Relaxed structures from a DFT study of these cases:
- Sn on In's site with added H near the interface of amorphous HfO2 on amorphous In3GaZn2O8
- Sn on In's site near the interface of amorphous HfO2 on amorphous In3GaZn2O8

They can include metastable forms and reference structures, such as a clean host or a free molecule. Learned potentials proposed many of the starting structures, and made any amorphous part.

A periodic cell (Ga10Hf40In29O160SnZn20, net moment 1 μB), relaxed in r2SCAN:
260
Lattice="11 0 0 0 11 0 0 0 26.6804" pbc="T T T"
O 4.343 5.732 0.323
In 1.722 9.24 0.262
O 5.058 0.006 0.504
Ga 0.833 4.075 0.739
O 3.478 8.255 0.715
O 10.497 5.379 0.905
In 9.627 1.822 0.95
Zn 5.056 1.873 1.077
O 0.411 7.764 1.117
O 7.005 5.294 1.423
Zn 6.903 7.386 1.418
O 7.404 9.65 1.467
O 8.852 7.335 1.58
In 9.604 9.385 1.79
O 0.566 2.598 1.895
O 0.689 10.206 1.889
In 1.875 0.949 1.969
O 1.937 5.039 1.983
In 4.86 9.506 1.956
In 3.656 6.502 2.105
Zn 7.208 0.413 2.268
In 8.88 5.254 2.341
O 3.562 2.159 2.41
Ga 0.733 6.446 2.409
O 9.216 0.401 2.475
O 6.422 2.274 2.496
Zn 5.916 4.119 2.45
O 9.14 3.196 2.814
O 5.386 7.606 2.753
O 3.121 10.409 2.923
Zn 3.026 3.796 3.298
O 2.115 7.336 3.296
O 4.597 5.021 3.473
O 5.778 10.709 3.541
O 10.511 5.897 3.67
In 1.529 9.249 3.702
Zn 4.233 0.858 3.822
O 10.256 9.086 3.887
Zn 7.712 2.423 3.972
In 10.99 3.398 3.983
O 0.661 1.294 4.257
O 7.896 5.617 4.252
In 9.93 0.124 4.513
In 5.756 6.583 4.664
In 9.231 7.382 4.664
O 1.857 3.922 4.804
O 7.269 8.094 4.901
O 7.994 0.7 4.965
In 6.624 9.951 5.331
O 3.484 1.355 5.476
O 7.072 3.11 5.705
O 9.865 3.708 5.732
O 3.825 6.898 5.698
O 1.844 9.302 5.762
Ga 8.071 4.677 5.875
In 1.517 1.219 6.208
In 2.584 5.251 6.223
O 6.333 5.531 6.383
O 4.729 9.719 6.37
O 10.656 0.071 6.536
Ga 3.342 8.466 6.526
O 9.911 7.92 6.558
Ga 4.224 0.432 6.899
Zn 5.489 3.603 6.885
In 7.615 1.435 6.981
Zn 0.316 9.186 6.968
O 7.471 10.36 7.221
O 5.547 1.585 7.411
O 3.815 4.259 7.516
O 8.863 5.291 7.485
O 0.948 5.427 7.51
Sn 10.526 3.966 7.691
O 2.686 0.367 7.903
O 0.83 2.373 7.897
Ga 9.132 7.069 7.946
O 9.094 2.388 8.08
Zn 6.286 6.099 8.181
O 2.803 8.085 8.264
In 10.263 0.534 8.569
O 7.523 7.545 8.749
O 6.314 4.105 8.808
O 0.483 9.753 8.867
Zn 1.45 6.721 8.98
In 6.998 9.654 9.088
Zn 2.119 1.952 9.344
O 10.411 7.022 9.284
Zn 5.411 1.31 9.416
In 2.626 9.809 9.507
In 4.294 4.463 9.575
O 4.954 10.383 9.591
O 7.295 1.237 9.671
O 10.072 4.243 9.739
O 9.031 10.024 9.737
In 7.981 3.378 9.771
O 5.251 6.447 9.837
O 3.98 2.44 9.886
O 2.626 5.65 10.23
Ga 10.507 8.798 10.268
O 10.416 1.207 10.501
O 2.294 0.461 10.729
O 1.321 8.01 10.722
Ga 9.805 5.921 10.775
In 6.997 7.058 11.014
O 8.021 5.253 11.143
In 3.73 7.207 11.111
In 8.507 0.568 11.246
O 1.643 2.967 11.172
O 6.633 9.092 11.165
O 9.154 7.662 11.331
In 10.605 3.024 11.6
O 3.525 9.17 11.602
Ga 5.138 10.129 11.569
Zn 0.754 0.381 11.841
O 8.497 2.701 11.762
In 3.554 1.916 11.925
O 4.05 4.079 12.08
In 2.021 4.79 12.108
O 10.793 9.695 12.079
O 5.437 0.894 12.22
O 10.851 5.221 12.161
O 5.382 6.768 12.54
In 1.34 8.357 12.796
Zn 8.052 4.219 12.905
O 8.062 10.703 13.041
O 10.81 1.5 13.149
In 9.121 8.8 13.105
O 2.576 6.591 13.189
Ga 4.974 5.106 13.259
O 2.604 0.993 13.563
O 5.205 9.857 13.672
O 6.394 4.102 13.787
O 1.216 3.922 13.949
O 10.703 7.5 13.867
Zn 5.864 8.048 13.988
O 7.716 7.683 14.054
Hf 6.356 0.426 14.22
Zn 3.377 10.368 14.336
O 9.199 4.592 14.41
Hf 10.973 5.591 14.383
Zn 9.773 0.714 14.681
Hf 1.179 2.024 14.691
O 2.238 8.77 14.68
O 4.309 5.296 14.997
O 5.194 1.934 15.085
O 8.073 0.434 15.4
Hf 3.135 6.991 15.352
O 0.479 10.94 15.374
Zn 8.284 6.714 15.565
O 10.426 2.421 15.662
O 4.894 7.979 15.672
Hf 5.814 3.9 15.766
O 1.485 5.911 15.833
O 2.458 2.385 16.222
O 5.847 10.766 16.174
O 9.998 5.957 16.253
O 3.109 10.727 16.285
O 7.479 2.807 16.37
Hf 9.252 3.863 16.429
O 6.942 5.456 16.376
Hf 1.361 9.738 16.669
Hf 4.338 1.21 16.846
O 7.643 7.951 17.037
Hf 5.813 8.941 17.201
Hf 7.789 0.924 17.323
O 4.655 3.411 17.34
O 2.504 7.83 17.282
O 10.802 8.294 17.369
O 0.138 4.114 17.587
Hf 0.649 6.424 17.661
O 9.482 10.691 17.657
Hf 2.021 3.321 17.91
O 9.239 2.087 18.242
O 8.623 4.654 18.21
O 5.942 1.279 18.311
Hf 7.074 6.026 18.344
Hf 9.043 8.813 18.33
O 5.308 7.393 18.425
O 4.491 9.908 18.52
O 7.226 10.033 18.518
O 1.29 10.673 18.468
O 3.36 1.882 18.67
O 2.188 5.188 18.713
O 0.892 2.139 19.117
Hf 10.485 0.568 19.228
O 5.976 4.822 19.342
Hf 5.238 3.003 19.439
Hf 10.05 3.683 19.429
Hf 3.6 8.153 19.364
O 10.679 5.876 19.497
O 8.345 7.194 19.483
O 1.485 7.721 19.731
O 10.011 9.488 19.993
Hf 5.904 10.707 20.037
Hf 2.502 0.672 20.086
O 6.828 2.441 20.497
Hf 1.527 5.781 20.639
O 4.518 1.042 20.722
O 9.824 1.945 20.701
O 8.714 4.504 20.726
O 3.624 6.586 20.652
O 2.72 9.706 20.727
O 5.09 9.044 20.908
O 0.637 0.184 21
O 0.488 3.995 21.03
O 4.278 3.692 21.129
Hf 9.295 6.35 21.137
Hf 0.703 9.074 21.189
O 7.339 10.666 21.382
O 2.296 1.925 21.709
O 0.102 6.98 21.876
Hf 7.493 3.48 21.991
Hf 0.314 2.143 22.08
O 8.029 7.614 22.085
Hf 4.399 5.494 22.209
O 6.412 5.199 22.377
O 2.26 5.636 22.531
Hf 4.149 2.15 22.645
Hf 3.909 9.131 22.587
Hf 8.211 9.527 22.659
O 1.965 8.56 22.815
O 10.226 9.398 22.79
O 4.19 0.031 23.106
O 8.86 5.367 23.075
O 6.189 2.354 23.243
O 8.903 2.607 23.268
O 4.806 7.362 23.267
O 4.036 4.053 23.615
O 0.602 0.67 23.717
O 0.439 3.251 23.806
Hf 7.26 6.585 23.799
Hf 1.351 6.864 23.825
O 8.618 10.916 24.246
O 7.276 8.647 24.256
Hf 9.725 4.202 24.538
O 3.213 1.837 24.55
Hf 7.525 1.699 24.672
Hf 10.51 10.243 24.688
O 3.751 9.194 24.848
O 6.133 0.183 24.912
O 10.933 5.902 24.901
O 5.758 5.784 24.993
O 2.805 6.298 25.045
O 0.585 8.496 25.234
Hf 4.124 0.116 25.254
Hf 1.172 1.89 25.264
O 8.04 3.508 25.477
O 8.405 6.261 25.486
Hf 3.863 4.305 25.589
Hf 4.489 7.375 25.587
Hf 7.282 9.886 26.07
O 10.841 0.562 26.193
O 10.595 3.117 26.186
O 9.288 9.143 26.212
O 5.296 3.135 26.338
O 2.168 3.506 26.275
Zn 6.76 4.679 26.301
Hf 10.031 7.105 26.353
O 2.38 0.304 26.494
O 6.049 8.278 26.543
O 7.929 0.959 26.631

A periodic cell (Ga10Hf40In29O160SnZn20, charge +1), relaxed in r2SCAN:
260
Lattice="11 0 0 0 11 0 0 0 26.6804" pbc="T T T"
O 4.353 5.741 0.336
In 1.723 9.243 0.259
O 5.06 0.02 0.522
Ga 0.844 4.078 0.744
O 3.476 8.262 0.73
O 10.512 5.39 0.926
In 9.643 1.823 0.952
Zn 5.057 1.885 1.08
O 0.405 7.784 1.137
O 7.015 5.303 1.433
Zn 6.909 7.392 1.427
O 7.411 9.651 1.479
O 8.856 7.341 1.616
In 9.607 9.395 1.791
In 1.896 0.954 1.943
O 0.581 2.605 1.916
O 0.693 10.222 1.898
O 1.944 5.046 1.99
In 4.867 9.509 1.956
In 3.655 6.513 2.11
Zn 7.206 0.433 2.228
In 8.886 5.255 2.349
O 3.568 2.165 2.421
Zn 5.909 4.129 2.434
Ga 0.731 6.449 2.411
O 9.217 0.412 2.484
O 6.426 2.289 2.503
O 9.151 3.202 2.834
O 5.385 7.612 2.77
O 3.124 10.415 2.926
Zn 3.029 3.806 3.292
O 2.112 7.338 3.306
O 4.603 5.026 3.478
O 5.784 10.725 3.539
O 10.515 5.906 3.681
In 1.529 9.254 3.686
Zn 4.23 0.858 3.83
O 10.256 9.101 3.895
Zn 7.71 2.421 3.976
In 0.001 3.401 3.988
O 0.65 1.302 4.283
O 7.905 5.625 4.263
In 9.925 0.134 4.514
In 5.76 6.584 4.666
In 9.229 7.389 4.65
O 1.862 3.941 4.799
O 7.27 8.101 4.902
O 7.995 0.705 4.976
In 6.62 9.959 5.32
O 3.476 1.35 5.484
O 7.08 3.11 5.713
O 9.874 3.706 5.733
O 3.818 6.9 5.695
O 1.833 9.321 5.746
Ga 8.075 4.676 5.878
In 1.515 1.184 6.217
In 2.59 5.251 6.228
O 6.335 5.535 6.382
O 4.722 9.72 6.351
O 10.642 0.059 6.539
O 9.912 7.905 6.547
Ga 3.331 8.474 6.509
Ga 4.223 0.427 6.907
Zn 5.494 3.6 6.891
In 7.611 1.431 6.994
Zn 0.31 9.175 6.965
O 7.457 10.356 7.213
O 5.544 1.583 7.406
O 3.825 4.271 7.517
O 8.867 5.282 7.483
O 0.952 5.416 7.51
Sn 10.53 3.957 7.689
O 2.681 0.348 7.901
O 0.833 2.364 7.889
Ga 9.133 7.061 7.94
O 9.101 2.381 8.071
Zn 6.283 6.094 8.183
O 2.779 8.087 8.235
In 10.265 0.53 8.572
O 7.524 7.54 8.736
O 6.318 4.098 8.804
O 0.475 9.748 8.857
Zn 1.45 6.717 8.985
In 6.996 9.645 9.082
Zn 2.111 1.943 9.348
O 10.411 7.017 9.275
Zn 5.415 1.306 9.423
In 2.618 9.79 9.513
In 4.298 4.457 9.585
O 4.961 10.38 9.571
O 7.303 1.24 9.654
O 10.078 4.236 9.727
O 9.026 10.024 9.725
In 7.988 3.378 9.769
O 5.255 6.438 9.84
O 3.978 2.433 9.874
O 2.629 5.651 10.225
Ga 10.502 8.796 10.265
O 10.418 1.204 10.499
O 2.291 0.452 10.722
O 1.315 8.016 10.71
Ga 9.809 5.918 10.769
In 7.003 7.052 11.018
O 8.026 5.247 11.133
In 3.741 7.186 11.138
O 6.631 9.084 11.15
In 8.507 0.567 11.242
O 1.645 2.963 11.162
O 9.155 7.66 11.323
In 10.609 3.018 11.608
O 3.531 9.161 11.571
Ga 5.141 10.122 11.563
Zn 0.759 0.377 11.85
O 8.499 2.699 11.753
In 3.556 1.911 11.919
O 4.057 4.081 12.062
In 2.023 4.783 12.104
O 10.852 5.213 12.149
O 10.79 9.692 12.071
O 5.438 0.891 12.198
O 5.399 6.761 12.542
In 1.336 8.349 12.789
Zn 8.053 4.212 12.905
O 8.054 10.695 13.028
O 10.808 1.496 13.149
In 9.123 8.798 13.103
O 2.594 6.591 13.16
Ga 4.977 5.098 13.259
O 2.601 0.988 13.551
O 5.202 9.855 13.658
O 6.394 4.09 13.781
O 1.215 3.917 13.938
O 10.704 7.489 13.853
O 7.72 7.679 14.049
Zn 5.869 8.049 13.993
Hf 6.357 0.422 14.221
Zn 3.378 10.367 14.337
O 9.201 4.58 14.405
Hf 10.969 5.582 14.382
Zn 9.779 0.713 14.692
Hf 1.183 2.019 14.696
O 2.243 8.764 14.664
O 4.31 5.294 14.992
O 5.193 1.929 15.08
O 8.075 0.427 15.394
Hf 3.138 6.994 15.353
O 0.487 10.939 15.371
Zn 8.282 6.715 15.568
O 10.433 2.421 15.663
O 4.897 7.979 15.672
Hf 5.817 3.896 15.765
O 1.484 5.911 15.823
O 2.461 2.385 16.221
O 9.997 5.952 16.248
O 5.848 10.762 16.17
O 3.11 10.723 16.283
O 7.481 2.8 16.366
Hf 9.251 3.86 16.434
O 6.945 5.451 16.376
Hf 1.362 9.737 16.676
Hf 4.34 1.206 16.847
O 7.645 7.949 17.039
Hf 5.815 8.94 17.206
Hf 7.792 0.92 17.323
O 4.662 3.406 17.34
O 2.503 7.829 17.275
O 10.803 8.29 17.37
O 0.139 4.116 17.588
Hf 0.65 6.419 17.657
O 9.486 10.689 17.658
Hf 2.021 3.32 17.912
O 9.241 2.087 18.242
O 8.625 4.653 18.214
O 5.946 1.276 18.312
Hf 7.074 6.024 18.348
Hf 9.045 8.811 18.333
O 5.308 7.391 18.426
O 4.493 9.909 18.523
O 7.229 10.031 18.52
O 1.292 10.673 18.471
O 3.363 1.882 18.672
O 2.19 5.188 18.714
O 0.894 2.14 19.122
Hf 10.486 0.568 19.231
O 5.98 4.818 19.348
Hf 5.241 3 19.441
Hf 10.052 3.684 19.433
Hf 3.607 8.153 19.372
O 10.682 5.878 19.501
O 8.343 7.193 19.488
O 1.492 7.724 19.737
O 10.016 9.487 19.996
Hf 5.908 10.707 20.04
Hf 2.505 0.673 20.089
O 6.829 2.434 20.502
Hf 1.531 5.783 20.641
O 4.52 1.041 20.726
O 9.825 1.947 20.705
O 8.72 4.507 20.738
O 3.628 6.583 20.657
O 2.722 9.709 20.736
O 5.089 9.042 20.91
O 0.638 0.187 21.004
O 0.493 3.995 21.035
O 4.287 3.69 21.137
Hf 9.297 6.355 21.139
Hf 0.706 9.076 21.193
O 7.339 10.665 21.39
O 2.301 1.925 21.715
O 0.106 6.983 21.882
Hf 7.493 3.476 21.991
Hf 0.318 2.146 22.078
O 8.031 7.618 22.094
Hf 4.403 5.492 22.212
O 6.418 5.199 22.386
O 2.264 5.636 22.538
Hf 4.153 2.149 22.648
Hf 3.911 9.132 22.591
Hf 8.21 9.53 22.669
O 1.966 8.562 22.826
O 10.224 9.403 22.799
O 4.202 0.031 23.115
O 8.868 5.377 23.091
O 6.194 2.356 23.258
O 8.902 2.611 23.279
O 4.806 7.366 23.277
O 4.041 4.053 23.625
O 0.607 0.671 23.724
O 0.442 3.251 23.814
Hf 7.265 6.586 23.803
Hf 1.356 6.863 23.827
O 7.276 8.647 24.271
O 8.618 10.918 24.266
Hf 9.731 4.204 24.54
O 3.217 1.835 24.558
Hf 7.528 1.708 24.684
Hf 10.514 10.248 24.69
O 6.139 0.188 24.931
O 10.938 5.906 24.916
O 3.747 9.198 24.862
O 5.762 5.791 25.002
O 2.808 6.301 25.059
O 0.584 8.498 25.244
Hf 4.132 0.119 25.258
Hf 1.179 1.897 25.261
O 8.057 3.508 25.499
O 8.404 6.271 25.507
Hf 3.87 4.315 25.596
Hf 4.492 7.38 25.59
Hf 7.288 9.884 26.074
O 10.849 0.57 26.202
O 10.608 3.127 26.203
O 9.294 9.146 26.229
O 2.183 3.502 26.291
Zn 6.776 4.695 26.303
O 5.307 3.152 26.354
Hf 10.036 7.107 26.36
O 2.387 0.305 26.506
O 6.042 8.291 26.566
O 7.931 0.962 26.659

A periodic cell (Ga10Hf40In29O160SnZn20, charge +1), relaxed in HSE06:
260
Lattice="11 0 0 0 11 0 0 0 26.6804" pbc="T T T"
O 4.344 5.789 0.332
In 1.716 9.239 0.26
O 5.037 0.043 0.54
O 3.478 8.295 0.723
Ga 0.834 4.073 0.754
In 9.66 1.807 0.948
O 10.511 5.393 0.932
Zn 5.049 1.898 1.107
O 0.411 7.785 1.124
O 7.042 5.32 1.432
Zn 6.907 7.407 1.424
O 7.425 9.669 1.468
O 8.862 7.361 1.594
In 9.604 9.407 1.79
In 1.913 0.945 1.899
O 0.595 2.582 1.913
O 0.69 10.224 1.893
O 1.941 5.062 1.974
In 4.851 9.528 1.959
In 3.657 6.54 2.104
Zn 7.2 0.434 2.244
O 3.553 2.162 2.442
Zn 5.919 4.146 2.408
In 8.9 5.272 2.361
Ga 0.731 6.457 2.405
O 9.219 0.423 2.486
O 6.441 2.303 2.509
O 9.18 3.226 2.849
O 5.377 7.637 2.768
O 3.104 10.419 2.921
Zn 3.026 3.833 3.27
O 2.113 7.363 3.274
O 4.61 5.05 3.449
O 5.763 10.727 3.548
O 10.5 5.971 3.671
In 1.516 9.259 3.676
Zn 4.193 0.85 3.85
O 10.24 9.119 3.892
Zn 7.728 2.431 3.976
In 0.006 3.373 4.007
O 0.612 1.312 4.337
O 7.913 5.64 4.268
In 9.91 0.133 4.523
In 5.749 6.59 4.662
In 9.216 7.41 4.651
O 1.852 3.994 4.766
O 7.254 8.109 4.894
O 7.988 0.696 4.973
In 6.601 9.956 5.321
O 3.437 1.319 5.511
O 7.095 3.113 5.715
O 9.885 3.725 5.736
O 3.799 6.892 5.695
O 1.814 9.311 5.73
Ga 8.078 4.682 5.873
In 1.492 1.132 6.248
In 2.576 5.242 6.234
O 4.704 9.715 6.343
O 6.333 5.54 6.365
O 9.897 7.885 6.547
Ga 3.311 8.471 6.498
O 10.618 0.035 6.554
Ga 4.213 0.413 6.925
Zn 5.502 3.603 6.894
In 7.599 1.429 6.981
Zn 0.296 9.159 6.966
O 7.423 10.365 7.211
O 5.537 1.58 7.391
O 3.835 4.295 7.511
O 8.863 5.265 7.484
O 0.95 5.385 7.52
Sn 10.524 3.936 7.685
O 2.674 0.319 7.92
O 0.826 2.35 7.884
Ga 9.132 7.036 7.941
O 9.1 2.355 8.051
Zn 6.282 6.079 8.176
O 2.745 8.095 8.22
In 10.235 0.511 8.579
O 7.521 7.529 8.723
O 6.318 4.093 8.808
O 0.446 9.739 8.864
Zn 1.448 6.702 8.994
In 6.996 9.623 9.072
O 10.401 7 9.279
Zn 5.422 1.312 9.415
Zn 2.105 1.924 9.353
In 2.586 9.767 9.523
In 4.29 4.451 9.572
O 5.003 10.387 9.553
O 7.309 1.282 9.671
O 10.061 4.216 9.712
O 9.002 10.027 9.729
In 7.993 3.377 9.759
O 5.247 6.417 9.84
O 3.974 2.437 9.874
O 2.638 5.647 10.236
Ga 10.485 8.786 10.268
O 10.404 1.189 10.498
O 2.287 0.433 10.726
O 1.296 8.017 10.713
Ga 9.799 5.902 10.766
In 6.99 7.031 10.997
O 8.022 5.244 11.125
O 6.621 9.049 11.134
In 8.492 0.58 11.239
O 1.636 2.953 11.154
In 3.754 7.16 11.159
O 9.143 7.648 11.312
O 3.554 9.136 11.505
Ga 5.147 10.111 11.533
In 10.611 3.001 11.597
O 8.515 2.705 11.746
Zn 0.742 0.362 11.845
In 3.552 1.898 11.908
O 4.041 4.061 12.076
In 2.02 4.763 12.096
O 10.851 5.19 12.131
O 10.777 9.673 12.076
O 5.423 0.873 12.187
O 5.406 6.733 12.542
In 1.302 8.308 12.784
Zn 8.04 4.196 12.904
O 8.037 10.687 13.003
O 10.817 1.495 13.149
O 2.596 6.579 13.134
In 9.102 8.788 13.078
Ga 4.962 5.08 13.266
O 2.613 0.997 13.545
O 5.193 9.849 13.647
O 6.382 4.078 13.782
O 10.68 7.46 13.829
O 1.217 3.912 13.922
Zn 5.863 8.043 13.983
O 7.721 7.72 14.081
Hf 6.354 0.408 14.21
Zn 3.367 10.361 14.331
O 9.192 4.573 14.405
Hf 10.96 5.559 14.366
O 2.233 8.755 14.627
Zn 9.792 0.726 14.715
Hf 1.194 2.013 14.687
O 4.311 5.294 14.996
O 5.205 1.917 15.084
Hf 3.126 6.996 15.343
O 8.072 0.436 15.379
O 0.501 10.947 15.383
Zn 8.282 6.719 15.574
O 10.448 2.438 15.655
O 4.887 7.974 15.668
Hf 5.822 3.892 15.767
O 1.477 5.9 15.797
O 2.464 2.378 16.223
O 10.002 5.942 16.235
O 5.858 10.759 16.172
O 3.117 10.713 16.282
O 7.483 2.798 16.372
Hf 9.251 3.857 16.437
O 6.953 5.442 16.38
Hf 1.371 9.734 16.687
Hf 4.343 1.208 16.845
O 7.64 7.937 17.06
O 2.465 7.825 17.232
Hf 5.81 8.932 17.201
Hf 7.786 0.916 17.313
O 4.671 3.385 17.333
O 10.791 8.287 17.377
O 0.139 4.117 17.59
Hf 0.644 6.412 17.63
O 9.472 10.69 17.665
Hf 2.017 3.318 17.907
O 9.246 2.088 18.232
O 8.637 4.661 18.212
O 5.947 1.269 18.319
Hf 7.081 6.022 18.349
Hf 9.041 8.812 18.344
O 5.31 7.392 18.43
O 4.498 9.898 18.524
O 7.221 10.026 18.515
O 1.289 10.678 18.472
O 3.365 1.891 18.674
O 2.183 5.188 18.698
O 0.898 2.142 19.12
Hf 10.486 0.575 19.227
O 5.982 4.807 19.325
Hf 5.245 2.995 19.447
Hf 10.055 3.688 19.431
Hf 3.643 8.156 19.421
O 10.695 5.892 19.498
O 8.348 7.193 19.496
O 1.53 7.737 19.756
O 10.024 9.495 19.994
Hf 5.898 10.702 20.029
Hf 2.5 0.688 20.092
O 6.828 2.439 20.512
Hf 1.54 5.793 20.63
O 4.518 1.039 20.724
O 9.834 1.955 20.697
O 8.721 4.51 20.731
O 3.639 6.554 20.658
O 2.722 9.732 20.755
O 5.067 9.028 20.905
O 0.638 0.2 20.998
O 0.492 4.004 21.026
Hf 9.309 6.351 21.135
O 4.311 3.689 21.156
Hf 0.715 9.086 21.192
O 7.32 10.633 21.383
O 2.306 1.934 21.718
O 0.117 6.99 21.876
Hf 7.491 3.49 21.994
Hf 0.322 2.159 22.072
O 8.052 7.613 22.101
Hf 4.4 5.492 22.236
O 6.418 5.212 22.394
O 2.263 5.64 22.533
Hf 3.905 9.149 22.607
Hf 4.16 2.153 22.656
Hf 8.217 9.526 22.665
O 1.968 8.568 22.827
O 10.232 9.409 22.796
O 4.219 0.043 23.126
O 8.869 5.369 23.08
O 6.201 2.361 23.264
O 8.899 2.621 23.277
O 4.798 7.38 23.275
O 4.043 4.051 23.643
O 0.603 0.685 23.716
O 0.429 3.257 23.814
Hf 7.277 6.586 23.8
Hf 1.356 6.868 23.82
O 7.293 8.646 24.267
O 8.624 10.912 24.255
Hf 9.722 4.22 24.549
O 3.215 1.83 24.566
Hf 7.545 1.706 24.674
Hf 10.524 10.254 24.683
O 10.944 5.916 24.916
O 3.754 9.212 24.851
O 6.147 0.199 24.953
O 5.766 5.814 25.004
O 2.818 6.313 25.046
Hf 1.176 1.913 25.248
O 0.594 8.51 25.242
Hf 4.138 0.126 25.267
O 8.043 3.511 25.483
O 8.426 6.25 25.49
Hf 3.853 4.352 25.608
Hf 4.499 7.402 25.588
Hf 7.311 9.891 26.067
O 10.858 0.58 26.188
O 10.598 3.13 26.21
O 9.312 9.153 26.224
O 2.169 3.516 26.285
Zn 6.776 4.703 26.303
O 5.271 3.215 26.425
Hf 10.038 7.113 26.366
O 2.382 0.293 26.503
O 7.96 0.968 26.641
O 6.049 8.314 26.557
